Relaxed structures: CaPd3Si2

In CaPd3Si2, one Si atom in 12 (site 2 of 2) was replaced by Al, Ge or As. All runs used one cell of 36 atoms, in which the atoms and the lattice relaxed.

CaPd3Si2 (Imm2), relaxed in PBEsol:
{"group": "Imm2", "cell": {"a": 7.149, "b": 9.802, "c": 5.635}, "sites": [["Ca", "2a", 0, 0, 0.0088], ["Ca", "2b", 0, 0.5, 0.4367], ["Pd", "4c", 0.2414, 0, 0.4782], ["Pd", "8e", 0.2029, 0.2498, 0.2253], ["Si", "4d", 0, 0.1754, 0.546], ["Si", "4d", 0, 0.3348, 0.9103]]}

Al substituting for Si (site 2 of 2) in CaPd3Si2 (Imm2), 1 in 12, relaxed in PBEsol:
36
Lattice="-7.1537 0 0 0 -9.7787 0.0028 3.5768 -4.8918 8.4944" pbc="T T T"
Ca 0 -9.789 0.031
Si -3.577 -6.685 0.284
Si -3.577 -3.099 0.262
Pd -5.691 -7.345 1.27
Pd -1.463 -7.345 1.27
Pd -5.703 -2.454 1.256
Pd -1.451 -2.454 1.256
Si -3.577 -8.334 2.356
Ca 0 -4.883 2.434
Al -3.577 -1.455 2.359
Pd -5.629 -9.76 2.772
Pd -1.524 -9.76 2.772
Ca -3.577 -4.865 2.847
Si 0 -7.912 3.116
Si 0 -1.828 3.078
Pd -5.011 -7.317 4.088
Pd -2.143 -7.317 4.088
Pd -5.061 -2.454 4.124
Pd -2.093 -2.454 4.124
Si 0 -6.43 5.173
Si 0 -3.357 5.178
Ca -3.577 -9.778 5.301
Pd -1.948 -4.894 5.559
Pd 1.948 -4.894 5.559
Ca 0 -9.792 5.679
Si -3.577 -12.87 5.92
Si -3.577 -6.685 5.929
Pd -1.45 -12.225 6.941
Pd 1.45 -12.225 6.941
Pd -1.453 -7.348 6.919
Pd 1.453 -7.348 6.919
Si -3.577 -11.35 8.012
Si -3.577 -8.23 7.997
Ca 0 -4.886 8.044
Pd -1.645 -9.791 8.372
Pd 1.645 -9.791 8.372

Al substituting for Si (site 2 of 2) in CaPd3Si2 (Imm2), 1 in 12, relaxed in r2SCAN:
36
Lattice="-7.1949 0 0 0 -9.8381 0.0032 3.5975 -4.9218 8.5335" pbc="T T T"
Ca 0 -9.851 0.045
Si -3.597 -6.716 0.286
Si -3.597 -3.126 0.264
Pd -5.723 -7.39 1.279
Pd -1.472 -7.39 1.279
Pd -5.735 -2.47 1.266
Pd -1.46 -2.47 1.266
Si -3.597 -8.385 2.361
Ca 0 -4.914 2.433
Al -3.597 -1.465 2.368
Pd -5.665 -9.822 2.793
Pd -1.53 -9.822 2.793
Ca -3.597 -4.895 2.869
Si 0 -7.96 3.132
Si 0 -1.84 3.095
Pd -5.034 -7.364 4.107
Pd -2.161 -7.364 4.107
Pd -5.083 -2.467 4.146
Pd -2.112 -2.467 4.146
Si 0 -6.494 5.185
Si 0 -3.353 5.192
Ca -3.597 -9.837 5.327
Pd -1.943 -4.923 5.584
Pd 1.943 -4.923 5.584
Ca 0 -9.85 5.719
Si -3.597 -12.957 5.949
Si -3.597 -6.717 5.956
Pd -1.453 -12.298 6.975
Pd 1.453 -12.298 6.975
Pd -1.457 -7.391 6.952
Pd 1.457 -7.391 6.952
Si -3.597 -11.454 8.04
Si -3.597 -8.245 8.025
Ca 0 -4.915 8.067
Pd -1.681 -9.85 8.408
Pd 1.681 -9.85 8.408

Al substituting for Si (site 2 of 2) in CaPd3Si2 (Imm2), 1 in 12, relaxed in HSE06:
36
Lattice="-7.1758 0 0 0 -9.8746 0.0053 3.5879 -4.9419 8.5407" pbc="T T T"
Ca 0 -9.89 0.053
Si -3.588 -6.723 0.279
Si -3.588 -3.157 0.256
Pd -5.705 -7.423 1.279
Pd -1.47 -7.423 1.279
Pd -5.718 -2.484 1.27
Pd -1.457 -2.484 1.27
Si -3.588 -8.401 2.366
Ca 0 -4.934 2.437
Al -3.588 -1.482 2.375
Pd -5.645 -9.861 2.798
Pd -1.531 -9.861 2.798
Ca -3.588 -4.915 2.878
Si 0 -7.999 3.129
Si 0 -1.838 3.092
Pd -5.023 -7.391 4.114
Pd -2.153 -7.391 4.114
Pd -5.073 -2.478 4.151
Pd -2.103 -2.478 4.151
Si 0 -6.526 5.193
Si 0 -3.362 5.198
Ca -3.588 -9.873 5.333
Pd -1.931 -4.941 5.587
Pd 1.931 -4.941 5.587
Ca 0 -9.886 5.731
Si -3.588 -13.015 5.95
Si -3.588 -6.732 5.958
Pd -1.449 -12.342 6.982
Pd 1.449 -12.342 6.982
Pd -1.453 -7.413 6.962
Pd 1.453 -7.413 6.962
Si -3.588 -11.512 8.048
Si -3.588 -8.266 8.034
Ca 0 -4.932 8.08
Pd -1.695 -9.889 8.412
Pd 1.695 -9.889 8.412

Al substituting for Si (site 2 of 2) in CaPd3Si2 (Imm2), 1 in 12, relaxed in HSE12:
36
Lattice="-7.168 0 0 0 -9.8682 0.0054 3.584 -4.9388 8.529" pbc="T T T"
Ca 0 -9.884 0.06
Si -3.584 -6.717 0.28
Si -3.584 -3.159 0.256
Pd -5.7 -7.42 1.277
Pd -1.468 -7.42 1.277
Pd -5.713 -2.483 1.269
Pd -1.455 -2.483 1.269
Si -3.584 -8.392 2.36
Ca 0 -4.932 2.427
Al -3.584 -1.481 2.371
Pd -5.639 -9.856 2.796
Pd -1.529 -9.856 2.796
Ca -3.584 -4.912 2.879
Si 0 -7.994 3.126
Si 0 -1.836 3.089
Pd -5.016 -7.386 4.108
Pd -2.152 -7.386 4.108
Pd -5.067 -2.477 4.146
Pd -2.101 -2.477 4.146
Si 0 -6.522 5.184
Si 0 -3.361 5.189
Ca -3.584 -9.866 5.321
Pd -1.93 -4.938 5.58
Pd 1.93 -4.938 5.58
Ca 0 -9.88 5.728
Si -3.584 -13.006 5.943
Si -3.584 -6.728 5.952
Pd -1.446 -12.332 6.972
Pd 1.446 -12.332 6.972
Pd -1.45 -7.407 6.953
Pd 1.45 -7.407 6.953
Si -3.584 -11.508 8.034
Si -3.584 -8.258 8.02
Ca 0 -4.928 8.064
Pd -1.697 -9.883 8.401
Pd 1.697 -9.883 8.401

Ge substituting for Si (site 2 of 2) in CaPd3Si2 (Imm2), 1 in 12, relaxed in PBEsol:
36
Lattice="-7.1482 0 0 0 -9.8281 -0.0113 3.5741 -4.9042 8.4748" pbc="T T T"
Ca 0 -9.833 0.069
Si -3.574 -6.405 0.186
Si -3.574 -3.446 0.177
Pd -5.603 -7.367 1.272
Pd -1.545 -7.367 1.272
Pd -5.642 -2.486 1.263
Pd -1.506 -2.486 1.263
Ge -3.574 -1.447 2.329
Si -3.574 -8.32 2.364
Ca 0 -4.911 2.464
Pd -5.631 -9.8 2.759
Pd -1.517 -9.8 2.759
Ca -3.574 -4.898 2.908
Si 0 -7.96 3.059
Si 0 -1.835 3.053
Pd -5.002 -7.355 4.099
Pd -2.146 -7.355 4.099
Pd -5.03 -2.452 4.122
Pd -2.119 -2.452 4.122
Si 0 -6.556 5.136
Si 0 -3.261 5.145
Ca -3.574 -9.822 5.351
Pd -1.805 -4.91 5.533
Pd 1.805 -4.91 5.533
Ca 0 -9.829 5.656
Si -3.574 -13.059 5.889
Si -3.574 -6.583 5.899
Pd -1.428 -12.278 6.924
Pd 1.428 -12.278 6.924
Pd -1.426 -7.378 6.92
Pd 1.426 -7.378 6.92
Si -3.574 -11.657 7.963
Si -3.574 -8.006 7.953
Ca 0 -4.896 8.108
Pd -2.004 -9.831 8.263
Pd 2.004 -9.831 8.263

Ge substituting for Si (site 2 of 2) in CaPd3Si2 (Imm2), 1 in 12, relaxed in r2SCAN:
36
Lattice="-7.1876 0 0 0 -9.8902 -0.0144 3.5938 -4.9327 8.516" pbc="T T T"
Ca 0 -9.896 0.076
Si -3.594 -6.456 0.187
Si -3.594 -3.466 0.174
Pd -5.643 -7.411 1.277
Pd -1.545 -7.411 1.277
Pd -5.679 -2.504 1.267
Pd -1.508 -2.504 1.267
Ge -3.594 -1.457 2.34
Si -3.594 -8.354 2.369
Ca 0 -4.941 2.466
Pd -5.667 -9.859 2.779
Pd -1.521 -9.859 2.779
Ca -3.594 -4.924 2.927
Si 0 -8.007 3.08
Si 0 -1.848 3.07
Pd -5.026 -7.395 4.116
Pd -2.161 -7.395 4.116
Pd -5.056 -2.469 4.143
Pd -2.131 -2.469 4.143
Si 0 -6.603 5.156
Si 0 -3.274 5.167
Ca -3.594 -9.882 5.364
Pd -1.82 -4.939 5.562
Pd 1.82 -4.939 5.562
Ca 0 -9.893 5.689
Si -3.594 -13.128 5.92
Si -3.594 -6.635 5.932
Pd -1.431 -12.357 6.957
Pd 1.431 -12.357 6.957
Pd -1.43 -7.422 6.952
Pd 1.43 -7.422 6.952
Si -3.594 -11.73 7.992
Si -3.594 -8.052 7.985
Ca 0 -4.929 8.143
Pd -2.019 -9.892 8.292
Pd 2.019 -9.892 8.292

Ge substituting for Si (site 2 of 2) in CaPd3Si2 (Imm2), 1 in 12, relaxed in HSE06:
36
Lattice="-7.1664 0 0 0 -9.9246 -0.011 3.5832 -4.9528 8.5248" pbc="T T T"
Ca 0 -9.93 0.078
Si -3.583 -6.515 0.197
Si -3.583 -3.438 0.181
Pd -5.642 -7.438 1.28
Pd -1.524 -7.438 1.28
Pd -5.675 -2.509 1.269
Pd -1.491 -2.509 1.269
Ge -3.583 -1.485 2.342
Si -3.583 -8.367 2.37
Ca 0 -4.96 2.465
Pd -5.635 -9.896 2.782
Pd -1.531 -9.896 2.782
Ca -3.583 -4.942 2.924
Si 0 -8.053 3.087
Si 0 -1.843 3.077
Pd -5.013 -7.421 4.12
Pd -2.153 -7.421 4.12
Pd -5.042 -2.482 4.148
Pd -2.124 -2.482 4.148
Si 0 -6.628 5.164
Si 0 -3.288 5.173
Ca -3.583 -9.916 5.362
Pd -1.814 -4.959 5.566
Pd 1.814 -4.959 5.566
Ca 0 -9.93 5.71
Si -3.583 -13.177 5.929
Si -3.583 -6.66 5.936
Pd -1.43 -12.404 6.967
Pd 1.43 -12.404 6.967
Pd -1.43 -7.448 6.959
Pd 1.43 -7.448 6.959
Si -3.583 -11.748 8.002
Si -3.583 -8.107 7.995
Ca 0 -4.947 8.146
Pd -1.983 -9.928 8.311
Pd 1.983 -9.928 8.311

Ge substituting for Si (site 2 of 2) in CaPd3Si2 (Imm2), 1 in 12, relaxed in HSE12:
36
Lattice="-7.1582 0 0 0 -9.9169 -0.0104 3.5791 -4.9494 8.5133" pbc="T T T"
Ca 0 -9.922 0.085
Si -3.579 -6.522 0.203
Si -3.579 -3.424 0.186
Pd -5.643 -7.432 1.279
Pd -1.516 -7.432 1.279
Pd -5.673 -2.506 1.267
Pd -1.485 -2.506 1.267
Ge -3.579 -1.491 2.336
Si -3.579 -8.352 2.362
Ca 0 -4.956 2.456
Pd -5.622 -9.889 2.777
Pd -1.536 -9.889 2.777
Ca -3.579 -4.938 2.925
Si 0 -8.053 3.086
Si 0 -1.837 3.076
Pd -5.007 -7.416 4.114
Pd -2.151 -7.416 4.114
Pd -5.036 -2.48 4.143
Pd -2.123 -2.48 4.143
Si 0 -6.624 5.155
Si 0 -3.284 5.164
Ca -3.579 -9.909 5.349
Pd -1.81 -4.955 5.558
Pd 1.81 -4.955 5.558
Ca 0 -9.923 5.71
Si -3.579 -13.168 5.924
Si -3.579 -6.654 5.93
Pd -1.429 -7.443 6.948
Pd 1.429 -7.443 6.948
Pd -1.429 -12.395 6.958
Pd 1.429 -12.395 6.958
Si -3.579 -11.732 7.988
Si -3.579 -8.107 7.982
Ca 0 -4.944 8.129
Pd -1.97 -9.92 8.303
Pd 1.97 -9.92 8.303

As substituting for Si (site 2 of 2) in CaPd3Si2 (Imm2), 1 in 12, relaxed in PBEsol (doubtful: the result may have an error that comes from the set-up or the analysis):
36
Lattice="-7.1439 0 0 0 -9.8865 -0.065 3.572 -4.8871 8.4288" pbc="T T T"
Ca 0 -9.914 0.042
Si -3.572 -6.411 0.126
Si -3.572 -3.56 0.132
Pd -5.598 -7.403 1.233
Pd -1.546 -7.403 1.233
Pd -5.651 -2.581 1.245
Pd -1.492 -2.581 1.245
Si -3.572 -8.303 2.338
As -3.572 -1.393 2.271
Ca 0 -4.937 2.438
Pd -5.652 -9.803 2.757
Pd -1.492 -9.803 2.757
Ca -3.572 -4.879 2.884
Si 0 -7.966 3.022
Si 0 -1.821 3.002
Pd -4.997 -7.32 4.062
Pd -2.147 -7.32 4.062
Pd -5.019 -2.426 4.081
Pd -2.125 -2.426 4.081
Si 0 -6.577 5.098
Si 0 -3.221 5.103
Ca -3.572 -9.842 5.267
Pd -1.764 -4.892 5.501
Pd 1.764 -4.892 5.501
Ca 0 -9.865 5.585
Si -3.572 -13.139 5.807
Si -3.572 -6.54 5.864
Pd -1.425 -12.333 6.838
Pd 1.425 -12.333 6.838
Pd -1.422 -7.393 6.876
Pd 1.422 -7.393 6.876
Si -3.572 -11.732 7.864
Si -3.572 -8.017 7.88
Pd -2.036 -9.882 8.135
Pd 2.036 -9.882 8.135
Ca 0 -4.891 8.116

As substituting for Si (site 2 of 2) in CaPd3Si2 (Imm2), 1 in 12, relaxed in r2SCAN (doubtful: the result may have an error that comes from the set-up or the analysis):
36
Lattice="-7.1838 0 0 0 -9.9545 -0.076 3.5919 -4.9116 8.4664" pbc="T T T"
Ca 0 -9.986 0.047
Si -3.592 -6.444 0.114
Si -3.592 -3.622 0.11
Pd -5.636 -7.449 1.232
Pd -1.548 -7.449 1.232
Pd -5.683 -2.611 1.243
Pd -1.501 -2.611 1.243
Si -3.592 -8.321 2.336
As -3.592 -1.376 2.295
Ca 0 -4.965 2.434
Pd -5.697 -9.861 2.779
Pd -1.487 -9.861 2.779
Ca -3.592 -4.895 2.906
Si 0 -8.009 3.036
Si 0 -1.839 3.012
Pd -5.021 -7.355 4.074
Pd -2.163 -7.355 4.074
Pd -5.05 -2.442 4.102
Pd -2.133 -2.442 4.102
Si 0 -6.623 5.113
Si 0 -3.233 5.126
Ca -3.592 -9.902 5.269
Pd -1.775 -4.92 5.53
Pd 1.775 -4.92 5.53
Ca 0 -9.934 5.603
Si -3.592 -13.219 5.833
Si -3.592 -6.586 5.894
Pd -1.427 -12.416 6.864
Pd 1.427 -12.416 6.864
Pd -1.424 -7.44 6.901
Pd 1.424 -7.44 6.901
Si -3.592 -11.818 7.881
Si -3.592 -8.056 7.907
Pd -2.065 -9.945 8.143
Pd 2.065 -9.945 8.143
Ca 0 -4.926 8.155

As substituting for Si (site 2 of 2) in CaPd3Si2 (Imm2), 1 in 12, relaxed in HSE06 (doubtful: the result may have an error that comes from the set-up or the analysis):
36
Lattice="-7.1582 0 0 0 -9.983 -0.067 3.5791 -4.9335 8.4842" pbc="T T T"
Ca 0 -10.013 0.054
Si -3.579 -6.483 0.123
Si -3.579 -3.598 0.115
Pd -5.628 -7.469 1.245
Pd -1.53 -7.469 1.245
Pd -5.673 -2.61 1.246
Pd -1.485 -2.61 1.246
Si -3.579 -8.335 2.346
As -3.579 -1.407 2.295
Ca 0 -4.985 2.442
Pd -5.664 -9.895 2.784
Pd -1.494 -9.895 2.784
Ca -3.579 -4.911 2.909
Si 0 -8.052 3.046
Si 0 -1.84 3.025
Pd -5.004 -7.379 4.088
Pd -2.154 -7.379 4.088
Pd -5.03 -2.452 4.107
Pd -2.129 -2.452 4.107
Si 0 -6.652 5.128
Si 0 -3.246 5.139
Ca -3.579 -9.933 5.284
Pd -1.76 -4.936 5.539
Pd 1.76 -4.936 5.539
Ca 0 -9.97 5.628
Si -3.579 -13.267 5.855
Si -3.579 -6.604 5.907
Pd -1.424 -12.461 6.887
Pd 1.424 -12.461 6.887
Pd -1.421 -7.469 6.915
Pd 1.421 -7.469 6.915
Si -3.579 -11.848 7.906
Si -3.579 -8.096 7.925
Pd -2.043 -9.982 8.174
Pd 2.043 -9.982 8.174
Ca 0 -4.948 8.184

As substituting for Si (site 2 of 2) in CaPd3Si2 (Imm2), 1 in 12, relaxed in HSE12 (doubtful: the result may have an error that comes from the set-up or the analysis):
36
Lattice="-7.1476 0 0 0 -9.9766 -0.066 3.5738 -4.9311 8.4727" pbc="T T T"
Ca 0 -10.007 0.065
Si -3.574 -6.477 0.125
Si -3.574 -3.598 0.115
Pd -5.623 -7.463 1.245
Pd -1.525 -7.463 1.245
Pd -5.665 -2.61 1.244
Pd -1.483 -2.61 1.244
Si -3.574 -8.319 2.34
As -3.574 -1.407 2.289
Ca 0 -4.983 2.436
Pd -5.653 -9.891 2.78
Pd -1.495 -9.891 2.78
Ca -3.574 -4.907 2.913
Si 0 -8.053 3.04
Si 0 -1.841 3.023
Pd -4.996 -7.373 4.085
Pd -2.152 -7.373 4.085
Pd -5.018 -2.45 4.101
Pd -2.13 -2.45 4.101
Si 0 -6.658 5.119
Si 0 -3.232 5.128
Ca -3.574 -9.927 5.273
Pd -1.745 -4.933 5.53
Pd 1.745 -4.933 5.53
Ca 0 -9.965 5.624
Si -3.574 -13.27 5.854
Si -3.574 -6.591 5.901
Pd -1.422 -12.453 6.879
Pd 1.422 -12.453 6.879
Pd -1.419 -7.467 6.906
Pd 1.419 -7.467 6.906
Si -3.574 -11.843 7.893
Si -3.574 -8.089 7.912
Pd -2.041 -9.977 8.162
Pd 2.041 -9.977 8.162
Ca 0 -4.946 8.173
